Relaxed crystal structures

YTiO3 (Pnma), relaxed in HSE06:
{"group": "Pnma", "cell": {"a": 5.699, "b": 7.589, "c": 5.318}, "sites": [["Y", "4c", 0.0744, 0.25, 0.4767], ["Ti", "4a", 0, 0, 0], ["O", "4c", 0.4561, 0.25, 0.6238], ["O", "8d", 0.1898, 0.5584, 0.6911]]}

CaY3Ti4O12 (Pm), relaxed in r2SCAN:
{"group": "Pm", "cell": {"a": 5.332, "b": 7.638, "c": 5.604, "beta": 90.13}, "sites": [["Ca", "1a", -0.0037, 0, -0.001], ["Y", "1a", 0.4601, 0, 0.5073], ["Y", "1b", 0.5027, 0.5, 0.3686], ["Y", "1b", 0.9671, 0.5, 0.8677], ["Ti", "2c", 0.482, 0.2476, 0.9382], ["Ti", "2c", 0.985, 0.2477, 0.4357], ["O", "1a", 0.5749, 0, 0.9066], ["O", "1a", 0.8714, 0, 0.409], ["O", "1b", 0.0936, 0.5, 0.473], ["O", "1b", 0.3696, 0.5, 0.9766], ["O", "2c", 0.1856, 0.2001, 0.7382], ["O", "2c", 0.2983, 0.2011, 0.2473], ["O", "2c", 0.6801, 0.3075, 0.6388], ["O", "2c", 0.7847, 0.3103, 0.1327]]}
